Relaxed structures: P63/mmc Ti2AlC(0001) on P63/mmc Cr2AlC(0001)

13 cells of Ti2AlC(0001) on 16 of Cr2AlC(0001), with [2-750] along [11-20]; the film is strained by +2.7% and +2.7% in the plane and −1.2% along its normal. The learned potential PET-MAD placed the film on the substrate, for up to three pairs of terminations. DFT then relaxed up to 6 Å on each side of the interface, with the rest of the substrate held and the rest of the film rigid, and the same atoms of each slab alone.

The interface (58 Al, 58 C, 64 Cr and 52 Ti atoms), relaxed in r2SCAN+rVV10:
232
Lattice="11.2969 0 0 -5.6485 9.7834 0 0 0 38.4" pbc="T T F"
Al -0.005 1.637 7.095
Al 2.819 1.637 7.095
Al 5.644 1.637 7.095
Al 8.468 1.637 7.095
Al -1.417 4.082 7.095
Al 1.407 4.082 7.095
Al 4.231 4.082 7.095
Al 7.056 4.082 7.095
Al -2.829 6.528 7.095
Al -0.005 6.528 7.095
Al 2.819 6.528 7.095
Al 5.644 6.528 7.095
Al -4.241 8.974 7.095
Al -1.417 8.974 7.095
Al 1.407 8.974 7.095
Al 4.231 8.974 7.095
Cr 1.412 0.818 9.27
Cr 4.236 0.818 9.27
Cr 7.06 0.818 9.27
Cr 9.885 0.818 9.27
Cr 0 3.264 9.27
Cr 2.824 3.264 9.27
Cr 5.648 3.264 9.27
Cr 8.473 3.264 9.27
Cr -1.412 5.71 9.27
Cr 1.412 5.71 9.27
Cr 4.236 5.71 9.27
Cr 7.06 5.71 9.27
Cr -2.824 8.156 9.27
Cr 0 8.156 9.27
Cr 2.824 8.156 9.27
Cr 5.648 8.156 9.27
C 0 0.004 10.328
C 2.824 0.004 10.328
C 5.648 0.004 10.328
C 8.473 0.004 10.328
C -1.412 2.45 10.328
C 1.412 2.45 10.328
C 4.236 2.45 10.328
C 7.06 2.45 10.328
C -2.824 4.895 10.328
C 0 4.895 10.328
C 2.824 4.895 10.328
C 5.648 4.895 10.328
C -4.236 7.341 10.328
C -1.412 7.341 10.328
C 1.412 7.341 10.328
C 4.236 7.341 10.328
Cr 0.001 1.633 11.409
Cr 2.825 1.633 11.409
Cr 5.649 1.633 11.409
Cr 8.474 1.633 11.409
Cr -1.411 4.079 11.409
Cr 1.413 4.079 11.409
Cr 4.237 4.079 11.409
Cr 7.062 4.079 11.409
Cr -2.823 6.525 11.409
Cr 0.001 6.525 11.409
Cr 2.825 6.525 11.409
Cr 5.649 6.525 11.409
Cr -4.235 8.971 11.409
Cr -1.411 8.971 11.409
Cr 1.413 8.971 11.409
Cr 4.237 8.971 11.409
Al 1.419 0.825 13.497
Al 4.236 0.82 13.504
Al 7.039 0.812 13.491
Al 9.873 0.815 13.488
Al 0.014 3.254 13.478
Al 2.844 3.256 13.495
Al 5.647 3.264 13.492
Al 8.463 3.268 13.475
Al -1.403 5.726 13.479
Al 1.427 5.702 13.491
Al 4.247 5.715 13.497
Al 7.065 5.737 13.485
Al -2.821 8.182 13.494
Al -0.005 8.159 13.495
Al 2.816 8.153 13.498
Al 5.647 8.174 13.497
Cr 8.42 1.644 15.55
Cr -1.403 4.084 15.514
Cr 7.048 4.122 15.544
Cr -0.016 1.612 15.564
Cr 2.829 1.629 15.623
Cr 5.625 1.653 15.61
Cr 1.437 4.043 15.566
Cr 4.245 4.083 15.598
Cr 0.028 6.53 15.568
Cr 2.838 6.521 15.592
Cr -2.789 6.578 15.558
Cr 5.658 6.564 15.584
Cr -4.231 8.997 15.605
Cr -1.4 8.99 15.622
Cr 1.388 8.981 15.599
Cr 4.214 8.977 15.59
C 9.829 2.45 16.588
C 7.047 2.499 16.642
C 0.038 4.848 16.596
C -2.792 4.953 16.579
C 5.681 4.954 16.644
C 2.82 0.013 16.715
C 5.649 0.013 16.71
C 8.419 0.005 16.654
C 11.247 0.018 16.667
C 1.39 2.43 16.672
C 4.243 2.474 16.707
C 2.857 4.877 16.666
C -1.373 7.333 16.67
C 1.422 7.308 16.662
C -4.219 7.391 16.661
C 4.231 7.358 16.669
Cr 8.459 3.36 17.616
Cr 1.359 0.81 17.741
Cr 7.038 0.884 17.732
Cr 9.784 0.854 17.686
Cr -0.071 3.208 17.657
Cr 2.803 3.25 17.746
Cr 5.669 3.349 17.734
Cr 1.429 5.627 17.695
Cr -1.325 5.667 17.654
Cr 4.281 5.726 17.713
Cr 7.142 5.778 17.674
Cr -2.78 8.156 17.737
Cr 2.789 8.152 17.714
Cr 5.64 8.192 17.729
Cr 4.237 0.838 17.757
Cr 0.035 8.131 17.752
Ti 10.8 0.707 20.004
Ti 2.505 1.491 20.012
Ti 5.514 2.154 20.008
Ti 8.587 2.848 19.999
Ti 0.388 3.826 20
Ti 3.367 4.51 20.005
Ti 6.313 5.187 19.996
Ti -2.002 6.019 19.999
Ti 1.15 6.778 19.999
Ti 4.207 7.482 20.008
Ti -4.105 8.239 20.009
Ti -1.034 8.993 20.009
Ti 2.073 9.664 20.007
C -0.951 2.482 21.15
C 8.092 4.678 21.147
C 1.191 0.221 21.205
C 4.21 0.954 21.22
C 7.261 1.667 21.179
C 2.062 3.247 21.195
C 5.072 3.942 21.199
C -0.173 5.521 21.156
C 2.898 6.249 21.194
C 5.927 6.961 21.196
C -2.346 7.748 21.192
C 0.719 8.491 21.209
C 3.81 9.23 21.192
Ti 5.954 0.451 22.303
Ti 9.017 1.207 22.282
Ti 0.751 1.985 22.288
Ti 3.779 2.718 22.305
Ti 6.82 3.444 22.28
Ti -1.444 4.226 22.253
Ti 1.595 4.998 22.291
Ti 4.637 5.719 22.307
Ti -3.63 6.461 22.288
Ti -0.596 7.24 22.288
Ti 2.473 7.992 22.308
Ti 5.523 8.737 22.308
Ti -2.747 9.492 22.302
Al 10.723 0.708 24.551
Al 2.467 1.46 24.551
Al 5.509 2.213 24.551
Al 8.55 2.965 24.551
Al 0.295 3.718 24.551
Al 3.336 4.471 24.551
Al 6.378 5.223 24.551
Al -1.878 5.976 24.551
Al 1.164 6.728 24.551
Al 4.205 7.481 24.551
Al -4.05 8.233 24.551
Al -1.009 8.986 24.551
Al 2.033 9.739 24.551
Ti 5.943 0.455 26.769
Ti 8.984 1.207 26.769
Ti 0.729 1.96 26.769
Ti 3.77 2.712 26.769
Ti 6.812 3.465 26.769
Ti -1.444 4.217 26.769
Ti 1.598 4.97 26.769
Ti 4.639 5.723 26.769
Ti -3.616 6.475 26.769
Ti -0.575 7.228 26.769
Ti 2.467 7.98 26.769
Ti 5.508 8.733 26.769
Ti -2.747 9.485 26.769
C 1.164 0.204 27.898
C 4.205 0.957 27.898
C 7.247 1.709 27.898
C -1.009 2.462 27.898
C 2.033 3.214 27.898
C 5.074 3.967 27.898
C 8.116 4.72 27.898
C -0.14 5.472 27.898
C 2.902 6.225 27.898
C 5.943 6.977 27.898
C -2.312 7.73 27.898
C 0.729 8.482 27.898
C 3.771 9.235 27.898
Ti 10.722 0.706 29.039
Ti 2.467 1.458 29.039
Ti 5.508 2.211 29.039
Ti 8.55 2.963 29.039
Ti 0.294 3.716 29.039
Ti 3.336 4.468 29.039
Ti 6.377 5.221 29.039
Ti -1.878 5.974 29.039
Ti 1.163 6.726 29.039
Ti 4.205 7.479 29.039
Ti -4.051 8.231 29.039
Ti -1.009 8.984 29.039
Ti 2.032 9.736 29.039
Al 5.95 0.455 31.24
Al 8.991 1.207 31.24
Al 0.736 1.96 31.24
Al 3.777 2.712 31.24
Al 6.819 3.465 31.24
Al -1.437 4.218 31.24
Al 1.605 4.97 31.24
Al 4.646 5.723 31.24
Al -3.609 6.475 31.24
Al -0.568 7.228 31.24
Al 2.474 7.98 31.24
Al 5.515 8.733 31.24
Al -2.74 9.486 31.24

The strained slab of P63/mmc Ti2AlC(0001) alone (26 Al, 26 C and 52 Ti atoms), relaxed in r2SCAN+rVV10:
104
Lattice="11.2969 0 0 -5.6485 9.7834 0 0 0 25.6" pbc="T T F"
Ti 10.718 0.749 7.222
Ti 2.463 1.501 7.222
Ti 5.504 2.254 7.222
Ti 8.546 3.006 7.222
Ti 0.29 3.759 7.222
Ti 3.332 4.511 7.222
Ti 6.373 5.264 7.222
Ti -1.882 6.017 7.222
Ti 1.159 6.769 7.222
Ti 4.201 7.522 7.222
Ti -4.055 8.274 7.222
Ti -1.013 9.027 7.222
Ti 2.028 9.78 7.222
C 1.162 0.246 8.276
C 4.204 0.999 8.276
C 7.245 1.751 8.276
C -1.01 2.504 8.276
C 2.031 3.257 8.276
C 5.073 4.009 8.276
C 8.114 4.762 8.276
C -0.141 5.514 8.276
C 2.9 6.267 8.276
C 5.942 7.019 8.276
C -2.314 7.772 8.276
C 0.728 8.525 8.276
C 3.769 9.277 8.276
Ti 5.94 0.496 9.448
Ti 8.982 1.249 9.448
Ti 0.726 2.002 9.448
Ti 3.768 2.754 9.448
Ti 6.809 3.507 9.448
Ti -1.446 4.259 9.448
Ti 1.595 5.012 9.448
Ti 4.637 5.764 9.448
Ti -3.619 6.517 9.448
Ti -0.577 7.269 9.448
Ti 2.464 8.022 9.448
Ti 5.506 8.775 9.448
Ti -2.75 9.527 9.448
Al 10.72 0.746 11.679
Al 2.465 1.498 11.679
Al 5.506 2.251 11.679
Al 8.548 3.004 11.679
Al 0.292 3.756 11.679
Al 3.334 4.509 11.679
Al 6.375 5.261 11.679
Al -1.88 6.014 11.679
Al 1.161 6.767 11.679
Al 4.203 7.519 11.679
Al -4.053 8.272 11.679
Al -1.011 9.024 11.679
Al 2.031 9.777 11.679
Ti 5.94 0.493 13.898
Ti 8.982 1.245 13.898
Ti 0.726 1.998 13.898
Ti 3.768 2.751 13.898
Ti 6.809 3.503 13.898
Ti -1.446 4.256 13.898
Ti 1.595 5.008 13.898
Ti 4.637 5.761 13.898
Ti -3.619 6.513 13.898
Ti -0.577 7.266 13.898
Ti 2.464 8.018 13.898
Ti 5.506 8.771 13.898
Ti -2.75 9.524 13.898
C 1.161 0.242 15.027
C 4.203 0.995 15.027
C 7.244 1.748 15.027
C -1.011 2.5 15.027
C 2.03 3.253 15.027
C 5.072 4.005 15.027
C 8.113 4.758 15.027
C -0.142 5.51 15.027
C 2.899 6.263 15.027
C 5.941 7.016 15.027
C -2.315 7.768 15.027
C 0.727 8.521 15.027
C 3.768 9.273 15.027
Ti 10.72 0.744 16.168
Ti 2.464 1.496 16.168
Ti 5.506 2.249 16.168
Ti 8.547 3.002 16.168
Ti 0.292 3.754 16.168
Ti 3.333 4.507 16.168
Ti 6.375 5.259 16.168
Ti -1.881 6.012 16.168
Ti 1.161 6.764 16.168
Ti 4.202 7.517 16.168
Ti -4.053 8.27 16.168
Ti -1.012 9.022 16.168
Ti 2.03 9.775 16.168
Al 5.947 0.493 18.369
Al 8.989 1.246 18.369
Al 0.733 1.998 18.369
Al 3.775 2.751 18.369
Al 6.816 3.503 18.369
Al -1.439 4.256 18.369
Al 1.602 5.008 18.369
Al 4.644 5.761 18.369
Al -3.612 6.514 18.369
Al -0.57 7.266 18.369
Al 2.471 8.019 18.369
Al 5.513 8.771 18.369
Al -2.743 9.524 18.369

The interface (58 Al, 58 C, 64 Cr and 52 Ti atoms), relaxed in r2SCAN+rVV10:
232
Lattice="11.2969 0 0 -5.6485 9.7834 0 0 0 38.4" pbc="T T F"
Cr 0.002 1.631 7.136
Cr 2.827 1.631 7.136
Cr 5.651 1.631 7.136
Cr 8.475 1.631 7.136
Cr -1.41 4.077 7.136
Cr 1.414 4.077 7.136
Cr 4.239 4.077 7.136
Cr 7.063 4.077 7.136
Cr -2.822 6.523 7.136
Cr 0.002 6.523 7.136
Cr 2.827 6.523 7.136
Cr 5.651 6.523 7.136
Cr -4.234 8.968 7.136
Cr -1.41 8.968 7.136
Cr 1.414 8.968 7.136
Cr 4.239 8.968 7.136
C 0.002 0.001 8.147
C 2.826 0.001 8.147
C 5.65 0.001 8.147
C 8.474 0.001 8.147
C -1.411 2.447 8.147
C 1.414 2.447 8.147
C 4.238 2.447 8.147
C 7.062 2.447 8.147
C -2.823 4.893 8.147
C 0.002 4.893 8.147
C 2.826 4.893 8.147
C 5.65 4.893 8.147
C -4.235 7.339 8.147
C -1.411 7.339 8.147
C 1.414 7.339 8.147
C 4.238 7.339 8.147
Cr 1.416 0.817 9.242
Cr 4.24 0.817 9.242
Cr 7.064 0.817 9.242
Cr 9.889 0.817 9.242
Cr 0.004 3.262 9.242
Cr 2.828 3.262 9.242
Cr 5.652 3.262 9.242
Cr 8.477 3.262 9.242
Cr -1.408 5.708 9.242
Cr 1.416 5.708 9.242
Cr 4.24 5.708 9.242
Cr 7.064 5.708 9.242
Cr -2.82 8.154 9.242
Cr 0.004 8.154 9.242
Cr 2.828 8.154 9.242
Cr 5.652 8.154 9.242
Al 0 1.631 11.341
Al 2.824 1.631 11.341
Al 5.649 1.631 11.341
Al 8.473 1.631 11.341
Al -1.412 4.076 11.341
Al 1.412 4.076 11.341
Al 4.236 4.076 11.341
Al 7.061 4.076 11.341
Al -2.824 6.522 11.341
Al 0 6.522 11.341
Al 2.824 6.522 11.341
Al 5.649 6.522 11.341
Al -4.236 8.968 11.341
Al -1.412 8.968 11.341
Al 1.412 8.968 11.341
Al 4.236 8.968 11.341
Cr 1.432 0.82 13.431
Cr 4.258 0.84 13.433
Cr 7.067 0.827 13.427
Cr 9.893 0.809 13.423
Cr 0.017 3.234 13.432
Cr 5.64 3.275 13.442
Cr 8.469 3.252 13.412
Cr -1.403 5.689 13.392
Cr 1.414 5.685 13.434
Cr 4.211 5.706 13.44
Cr 7.042 5.708 13.398
Cr 2.82 8.146 13.425
Cr -2.812 8.166 13.391
Cr 0.016 8.152 13.405
Cr 5.641 8.159 13.409
Cr 2.83 3.259 13.46
C 8.467 4.889 14.445
C -4.237 7.348 14.445
C -1.402 7.333 14.438
C 2.853 0.006 14.482
C 5.67 0.014 14.489
C 1.425 2.426 14.528
C 9.891 2.426 14.49
C 4.253 2.459 14.534
C 7.064 2.463 14.499
C -0.003 4.863 14.483
C 2.809 4.888 14.534
C 5.633 4.912 14.497
C 1.403 7.325 14.487
C 4.217 7.342 14.497
C -5.635 9.778 14.487
C 2.827 9.782 14.492
Cr 8.478 1.63 15.546
Cr -1.429 4.06 15.514
Cr 7.06 4.109 15.539
Cr -2.822 6.526 15.469
Cr -0.018 6.499 15.519
Cr 5.645 6.551 15.527
Cr -4.206 8.963 15.521
Cr -1.381 8.959 15.511
Cr 1.415 8.962 15.54
Cr 4.241 8.969 15.543
Cr 0.008 1.601 15.576
Cr 2.858 1.618 15.591
Cr 5.677 1.647 15.586
Cr 1.395 4.049 15.592
Cr 4.234 4.101 15.599
Cr 2.796 6.528 15.587
Al -1.595 5.585 17.51
Al -2.624 8.114 17.509
Al 8.263 3.257 17.631
Al 7.019 5.961 17.555
Al 0.122 7.939 17.611
Al 5.766 8.376 17.633
Al 4.41 0.711 17.673
Al 7.09 0.68 17.697
Al 1.577 0.817 17.675
Al 9.797 0.858 17.701
Al -0.179 3.187 17.671
Al 2.838 3.248 17.716
Al 5.596 3.408 17.692
Al 1.287 5.543 17.683
Al 4.229 5.853 17.682
Al 2.923 8.192 17.693
Ti 0.199 0.697 20.078
Ti 3.217 1.46 20.082
Ti 6.305 2.137 20.073
Ti 9.423 2.929 20.085
Ti 1.157 3.728 20.079
Ti 4.161 4.383 20.084
Ti 7.208 5.067 20.068
Ti -0.967 6.001 20.069
Ti 2.035 6.718 20.07
Ti 5.007 7.381 20.076
Ti -3.337 8.225 20.071
Ti -0.24 9.012 20.08
Ti 2.847 9.709 20.099
C 1.939 0.185 21.206
C 4.981 0.934 21.217
C 8.069 1.68 21.191
C -0.171 2.453 21.213
C 2.846 3.187 21.242
C 5.893 3.893 21.22
C -2.321 4.7 21.163
C 0.715 5.469 21.213
C 3.733 6.164 21.219
C 6.756 6.892 21.17
C -1.53 7.722 21.16
C 1.532 8.464 21.184
C 4.583 9.184 21.189
Ti 6.751 0.426 22.331
Ti 9.804 1.175 22.334
Ti 1.529 1.932 22.337
Ti 4.585 2.667 22.342
Ti 7.65 3.422 22.321
Ti -0.611 4.207 22.323
Ti 2.426 4.95 22.339
Ti 5.469 5.667 22.326
Ti -2.797 6.439 22.291
Ti 0.241 7.223 22.316
Ti 3.284 7.944 22.33
Ti -4.992 8.681 22.32
Ti -1.963 9.453 22.321
Al 0.238 0.671 24.575
Al 3.279 1.423 24.575
Al 6.321 2.176 24.575
Al 9.362 2.929 24.575
Al 1.107 3.681 24.575
Al 4.148 4.434 24.575
Al 7.19 5.186 24.575
Al -1.066 5.939 24.575
Al 1.976 6.691 24.575
Al 5.017 7.444 24.575
Al -3.238 8.197 24.575
Al -0.197 8.949 24.575
Al 2.845 9.702 24.575
Ti 6.755 0.418 26.794
Ti 9.796 1.17 26.794
Ti 1.541 1.923 26.794
Ti 4.582 2.675 26.794
Ti 7.624 3.428 26.794
Ti -0.632 4.181 26.794
Ti 2.41 4.933 26.794
Ti 5.451 5.686 26.794
Ti -2.804 6.438 26.794
Ti 0.237 7.191 26.794
Ti 3.279 7.943 26.794
Ti -4.977 8.696 26.794
Ti -1.935 9.448 26.794
C 1.975 0.167 27.923
C 5.017 0.92 27.923
C 8.058 1.672 27.923
C -0.197 2.425 27.923
C 2.845 3.178 27.923
C 5.886 3.93 27.923
C -2.369 4.683 27.923
C 0.672 5.435 27.923
C 3.713 6.188 27.923
C 6.755 6.94 27.923
C -1.501 7.693 27.923
C 1.541 8.445 27.923
C 4.582 9.198 27.923
Ti 0.237 0.669 29.064
Ti 3.278 1.421 29.064
Ti 6.32 2.174 29.064
Ti 9.361 2.926 29.064
Ti 1.106 3.679 29.064
Ti 4.147 4.432 29.064
Ti 7.189 5.184 29.064
Ti -1.067 5.937 29.064
Ti 1.975 6.689 29.064
Ti 5.016 7.442 29.064
Ti -3.239 8.194 29.064
Ti -0.198 8.947 29.064
Ti 2.844 9.7 29.064
Al 6.762 0.418 31.265
Al 9.803 1.17 31.265
Al 1.548 1.923 31.265
Al 4.589 2.676 31.265
Al 7.63 3.428 31.265
Al -0.625 4.181 31.265
Al 2.417 4.933 31.265
Al 5.458 5.686 31.265
Al -2.797 6.438 31.265
Al 0.244 7.191 31.265
Al 3.286 7.944 31.265
Al -4.97 8.696 31.265
Al -1.928 9.449 31.265

The interface (58 Al, 58 C, 64 Cr and 52 Ti atoms), relaxed in r2SCAN+rVV10:
232
Lattice="11.2969 0 0 -5.6485 9.7834 0 0 0 38.4" pbc="T T F"
Al -0.005 1.637 7.213
Al 2.819 1.637 7.213
Al 5.644 1.637 7.213
Al 8.468 1.637 7.213
Al -1.417 4.082 7.213
Al 1.407 4.082 7.213
Al 4.231 4.082 7.213
Al 7.056 4.082 7.213
Al -2.829 6.528 7.213
Al -0.005 6.528 7.213
Al 2.819 6.528 7.213
Al 5.644 6.528 7.213
Al -4.241 8.974 7.213
Al -1.417 8.974 7.213
Al 1.407 8.974 7.213
Al 4.231 8.974 7.213
Cr 1.412 0.818 9.389
Cr 4.236 0.818 9.389
Cr 7.06 0.818 9.389
Cr 9.885 0.818 9.389
Cr 0 3.264 9.389
Cr 2.824 3.264 9.389
Cr 5.648 3.264 9.389
Cr 8.473 3.264 9.389
Cr -1.412 5.71 9.389
Cr 1.412 5.71 9.389
Cr 4.236 5.71 9.389
Cr 7.06 5.71 9.389
Cr -2.824 8.156 9.389
Cr 0 8.156 9.389
Cr 2.824 8.156 9.389
Cr 5.648 8.156 9.389
C 0 0.004 10.447
C 2.824 0.004 10.447
C 5.648 0.004 10.447
C 8.473 0.004 10.447
C -1.412 2.45 10.447
C 1.412 2.45 10.447
C 4.236 2.45 10.447
C 7.06 2.45 10.447
C -2.824 4.895 10.447
C 0 4.895 10.447
C 2.824 4.895 10.447
C 5.648 4.895 10.447
C -4.236 7.341 10.447
C -1.412 7.341 10.447
C 1.412 7.341 10.447
C 4.236 7.341 10.447
Cr 0.001 1.633 11.528
Cr 2.825 1.633 11.528
Cr 5.649 1.633 11.528
Cr 8.474 1.633 11.528
Cr -1.411 4.079 11.528
Cr 1.413 4.079 11.528
Cr 4.237 4.079 11.528
Cr 7.062 4.079 11.528
Cr -2.823 6.525 11.528
Cr 0.001 6.525 11.528
Cr 2.825 6.525 11.528
Cr 5.649 6.525 11.528
Cr -4.235 8.971 11.528
Cr -1.411 8.971 11.528
Cr 1.413 8.971 11.528
Cr 4.237 8.971 11.528
Al 1.416 0.807 13.62
Al 4.228 0.818 13.611
Al 7.055 0.822 13.604
Al 9.89 0.806 13.611
Al 0.003 3.242 13.603
Al 2.834 3.254 13.604
Al 5.66 3.267 13.604
Al 8.474 3.253 13.604
Al -1.42 5.705 13.604
Al 1.415 5.708 13.595
Al 4.255 5.718 13.603
Al 7.071 5.716 13.611
Al -2.831 8.157 13.62
Al -0.015 8.163 13.603
Al 2.829 8.164 13.603
Al 5.658 8.16 13.62
Cr 0 1.595 15.71
Cr 2.808 1.633 15.715
Cr 5.627 1.646 15.687
Cr 8.473 1.607 15.689
Cr -1.41 4.059 15.672
Cr 1.415 4.061 15.658
Cr 4.252 4.088 15.67
Cr 7.083 4.089 15.689
Cr -2.812 6.537 15.717
Cr -0.012 6.528 15.658
Cr 2.837 6.53 15.658
Cr 5.681 6.54 15.711
Cr -4.235 8.969 15.749
Cr -1.443 8.987 15.709
Cr 1.394 8.977 15.67
Cr 4.245 8.953 15.716
C 0.016 4.881 16.699
C 2.827 4.909 16.698
C 1.397 7.331 16.698
C 2.814 0.022 16.823
C 5.62 0.02 16.754
C 1.407 2.45 16.777
C 7.063 2.445 16.756
C 9.884 2.412 16.755
C 4.23 2.482 16.77
C -2.788 4.881 16.77
C 5.681 4.907 16.756
C -4.21 7.337 16.823
C -1.403 7.341 16.777
C 4.237 7.33 16.777
C 2.798 9.758 16.769
C 5.637 9.763 16.823
Cr 7.028 0.829 17.791
Cr 8.478 3.224 17.792
Cr -0.017 3.257 17.77
Cr 2.816 3.317 17.786
Cr 5.68 3.282 17.792
Cr -1.357 5.687 17.786
Cr 1.414 5.707 17.767
Cr 4.249 5.694 17.77
Cr 2.781 8.118 17.784
Cr 0.007 8.172 17.769
Cr 1.384 0.836 17.882
Cr 9.834 0.782 17.851
Cr 4.234 0.879 17.852
Cr 7.117 5.679 17.851
Cr 5.647 8.117 17.881
Cr -2.79 8.169 17.881
Al 8.355 1.462 19.915
Al -0.199 1.704 19.905
Al 5.557 1.826 19.913
Al 2.622 1.94 19.929
Al 7.263 4.057 19.912
Al 0.029 4.671 19.871
Al 3.003 5.023 19.871
Al 5.678 6.311 19.903
Al -2.455 6.539 19.929
Al 1.21 7.421 19.871
Al 4.068 8.64 19.928
Al -1.249 9.106 19.905
Al -4.235 8.966 19.975
Ti -1.195 3.195 22.193
Ti 1.845 3.913 22.191
Ti 4.889 4.7 22.191
Ti -0.355 6.226 22.194
Ti 2.748 6.973 22.192
Ti 0.542 9.217 22.192
Ti 9.298 0.236 22.276
Ti 1.032 0.918 22.268
Ti 4.031 1.609 22.275
Ti 7.06 2.444 22.275
Ti 7.852 5.483 22.276
Ti 5.749 7.765 22.268
Ti -2.542 8.43 22.268
C 0.543 2.702 23.342
C 3.59 3.429 23.312
C -1.646 4.956 23.313
C 1.413 5.703 23.299
C 4.448 6.452 23.342
C -0.752 7.958 23.343
C 2.295 8.726 23.312
C 2.73 0.411 23.408
C 5.774 1.165 23.385
C 8.811 1.967 23.385
C 6.598 4.196 23.385
C -3.829 7.209 23.407
C 5.338 9.491 23.406
Ti 0.107 4.46 24.449
Ti 3.143 5.192 24.448
Ti 0.989 7.455 24.449
Ti 7.505 0.673 24.482
Ti -0.744 1.468 24.497
Ti 2.285 2.201 24.488
Ti 5.306 2.94 24.482
Ti 8.369 3.712 24.482
Ti 6.159 5.951 24.497
Ti -2.057 6.699 24.487
Ti 4.01 8.208 24.487
Ti -4.236 8.964 24.526
Ti -1.176 9.688 24.498
Al 9.231 0.185 26.741
Al 0.975 0.938 26.741
Al 4.017 1.69 26.741
Al 7.058 2.443 26.741
Al -1.197 3.196 26.741
Al 1.844 3.948 26.741
Al 4.886 4.701 26.741
Al 7.927 5.453 26.741
Al -0.328 6.206 26.741
Al 2.713 6.958 26.741
Al 5.755 7.711 26.741
Al -2.501 8.463 26.741
Al 0.541 9.216 26.741
Ti 7.493 0.687 28.964
Ti -0.763 1.439 28.964
Ti 2.279 2.192 28.964
Ti 5.32 2.944 28.964
Ti 8.362 3.697 28.964
Ti 0.106 4.449 28.964
Ti 3.148 5.202 28.964
Ti 6.189 5.955 28.964
Ti -2.066 6.707 28.964
Ti 0.975 7.46 28.964
Ti 4.017 8.212 28.964
Ti -4.239 8.965 28.964
Ti -1.197 9.717 28.964
C 2.713 0.436 30.106
C 5.754 1.189 30.106
C 8.796 1.941 30.106
C 0.54 2.694 30.106
C 3.582 3.446 30.106
C 6.623 4.199 30.106
C -1.632 4.952 30.106
C 1.409 5.704 30.106
C 4.451 6.457 30.106
C -3.805 7.209 30.106
C -0.763 7.962 30.106
C 2.278 8.714 30.106
C 5.32 9.467 30.106
Ti 9.229 0.185 31.189
Ti 0.974 0.937 31.189
Ti 4.015 1.69 31.189
Ti 7.057 2.442 31.189
Ti -1.199 3.195 31.189
Ti 1.843 3.948 31.189
Ti 4.884 4.7 31.189
Ti 7.926 5.453 31.189
Ti -0.33 6.205 31.189
Ti 2.712 6.958 31.189
Ti 5.753 7.71 31.189
Ti -2.502 8.463 31.189
Ti 0.539 9.216 31.189

The strained slab of P63/mmc Ti2AlC(0001) alone (26 Al, 26 C and 52 Ti atoms), relaxed in r2SCAN+rVV10:
104
Lattice="11.2969 0 0 -5.6485 9.7834 0 0 0 25.6" pbc="T T F"
Al 7.494 0.684 7.202
Al -0.761 1.436 7.202
Al 2.28 2.189 7.202
Al 5.322 2.942 7.202
Al 8.363 3.694 7.202
Al 0.108 4.447 7.202
Al 3.149 5.2 7.202
Al 6.191 5.952 7.202
Al -2.065 6.705 7.202
Al 0.977 7.457 7.202
Al 4.019 8.21 7.202
Al -4.237 8.962 7.202
Al -1.196 9.715 7.202
Ti 9.234 0.182 9.394
Ti 0.979 0.934 9.394
Ti 4.02 1.687 9.394
Ti 7.062 2.439 9.394
Ti -1.194 3.192 9.394
Ti 1.848 3.945 9.394
Ti 4.889 4.697 9.394
Ti 7.931 5.45 9.394
Ti -0.325 6.202 9.394
Ti 2.717 6.955 9.394
Ti 5.758 7.707 9.394
Ti -2.497 8.46 9.394
Ti 0.544 9.213 9.394
C 2.717 0.433 10.541
C 5.758 1.185 10.54
C 8.8 1.938 10.541
C 0.544 2.69 10.541
C 3.586 3.443 10.54
C 6.627 4.196 10.54
C -1.628 4.948 10.54
C 1.413 5.701 10.541
C 4.455 6.453 10.54
C -3.801 7.206 10.541
C -0.759 7.958 10.54
C 2.282 8.711 10.541
C 5.324 9.464 10.541
Ti 7.495 0.683 11.653
Ti -0.76 1.436 11.653
Ti 2.281 2.188 11.653
Ti 5.323 2.941 11.653
Ti 8.364 3.693 11.653
Ti 0.109 4.446 11.653
Ti 3.15 5.199 11.653
Ti 6.192 5.951 11.653
Ti -2.064 6.704 11.653
Ti 0.978 7.456 11.653
Ti 4.019 8.209 11.653
Ti -4.236 8.961 11.653
Ti -1.195 9.714 11.653
Al 9.23 0.183 13.921
Al 0.974 0.935 13.921
Al 4.016 1.688 13.921
Al 7.057 2.44 13.921
Al -1.198 3.193 13.921
Al 1.843 3.946 13.921
Al 4.885 4.698 13.921
Al 7.926 5.451 13.921
Al -0.329 6.203 13.921
Al 2.712 6.956 13.921
Al 5.754 7.708 13.921
Al -2.502 8.461 13.921
Al 0.54 9.213 13.921
Ti 7.492 0.684 16.144
Ti -0.764 1.437 16.144
Ti 2.278 2.189 16.144
Ti 5.319 2.942 16.144
Ti 8.361 3.694 16.144
Ti 0.105 4.447 16.144
Ti 3.147 5.2 16.144
Ti 6.188 5.952 16.144
Ti -2.067 6.705 16.144
Ti 0.974 7.457 16.144
Ti 4.016 8.21 16.144
Ti -4.24 8.962 16.144
Ti -1.198 9.715 16.144
C 2.712 0.434 17.286
C 5.753 1.186 17.286
C 8.795 1.939 17.286
C 0.539 2.691 17.286
C 3.581 3.444 17.286
C 6.622 4.196 17.286
C -1.633 4.949 17.286
C 1.408 5.702 17.286
C 4.45 6.454 17.286
C -3.806 7.207 17.286
C -0.764 7.959 17.286
C 2.277 8.712 17.286
C 5.319 9.464 17.286
Ti 9.228 0.182 18.369
Ti 0.973 0.935 18.369
Ti 4.014 1.687 18.369
Ti 7.056 2.44 18.369
Ti -1.2 3.192 18.369
Ti 1.842 3.945 18.369
Ti 4.883 4.698 18.369
Ti 7.925 5.45 18.369
Ti -0.331 6.203 18.369
Ti 2.711 6.955 18.369
Ti 5.752 7.708 18.369
Ti -2.503 8.46 18.369
Ti 0.538 9.213 18.369
